Relaxed crystal structures

CrSeI (I41md), relaxed in r2SCAN:
{"group": "I4_1md", "cell": {"a": 7.753, "c": 10.622}, "sites": [["Cr", "8b", 0, 0.268, 0.125], ["Se", "8b", 0, 0.2242, 0.888], ["I", "8b", 0, 0.2537, 0.3875]]}

CrSeBr (I41md), relaxed in r2SCAN:
{"group": "I4_1md", "cell": {"a": 7.434, "c": 10.24}, "sites": [["Cr", "8b", 0, 0.2605, 0.125], ["Se", "8b", 0, 0.2321, 0.8825], ["Br", "8b", 0, 0.2594, 0.3811]]}
